Relaxed point defects in Hf2Al4C5 (R-3m)

Each is one defect in a periodic cell, named by the atoms that it adds and removes. Nearby atoms may have rearranged, and its site needn't be the most stable one. Unless it was free, the lattice is the bulk crystal's, which may come from another functional.

One interstitial C atom (Al28C36Hf14), relaxed in r2SCAN with the lattice free:
78
Lattice="-1.665 -8.6424 -0.0663 4.9949 -14.404 -0.1104 -8.3248 24.1109 13.7779" pbc="T T T"
C 0.01 -11.52 -0.079
C -0.008 -5.75 -0.045
C 0.002 -0.008 0.02
Hf 3.306 -15.379 1.19
Hf 1.683 -12.507 1.182
Hf 0.027 -9.608 1.238
Hf 3.311 -9.621 1.188
Hf -1.665 -6.714 1.243
Hf 1.67 -6.725 1.263
Hf 0.005 -3.869 1.298
C 1.629 -16.329 2.581
C 1.702 -10.568 2.627
C -0.019 -7.699 2.694
C -1.671 -4.834 2.667
C 1.683 -4.837 2.675
C -1.648 0.938 2.757
C 0 -1.954 2.926
Al 0.183 -11.617 3.447
Al -1.666 -8.606 3.451
Al 1.642 -8.636 3.531
Al -1.852 -2.979 3.513
Al -0.002 -5.785 3.551
Al -3.309 -0.007 3.601
Al -1.648 2.854 3.612
Al -0.003 -2.2 5.039
C 0.049 -11.545 5.401
C -0.014 -5.766 5.502
C -1.721 -2.898 5.47
C -3.299 0.024 5.554
C -1.641 2.872 5.571
C -3.353 5.789 5.593
C 0 -0.176 5.677
Al -1.666 -4.811 5.812
Al -3.362 -1.876 5.824
Al 0.046 -7.639 5.948
Al -3.294 3.877 5.857
Al -3.318 9.581 5.911
Al -1.711 1.007 6.021
C 0.002 -0.91 6.785
Al -1.707 -2.823 7.556
Al -4.945 2.935 7.594
Al -3.362 0.065 7.758
Al -1.673 3.003 7.771
Al -3.294 5.817 7.791
Al -4.99 8.752 7.803
C -1.648 -4.696 8.002
C -3.303 -1.848 8.022
C -4.991 12.76 8.004
C -1.711 1.083 8.103
C -3.357 3.918 8.061
C -4.936 6.84 8.145
C -3.351 9.713 8.11
Al -6.654 6.141 8.575
Al -3.304 -1.826 9.973
Al -5.009 1.088 10.003
Al -3.348 3.949 10.014
Al -1.845 1.155 10.057
Al -4.805 6.921 10.102
Al -6.655 9.727 10.063
Al -4.99 12.548 10.164
C -6.656 5.896 10.689
C -3.363 0.106 10.877
C -5.009 3.004 10.858
C -3.291 5.867 10.923
C -4.985 8.776 10.948
C -6.637 11.641 10.92
C -6.674 17.421 11.006
Hf -4.967 4.917 12.314
Hf -6.661 7.81 12.317
Hf -3.307 7.802 12.382
Hf -8.327 10.666 12.352
Hf -4.992 10.656 12.372
Hf -6.684 13.55 12.376
Hf -8.34 16.449 12.433
C -4.993 6.824 13.641
C -6.649 9.692 13.66
C -4.993 12.592 13.661
C -6.667 15.462 13.694
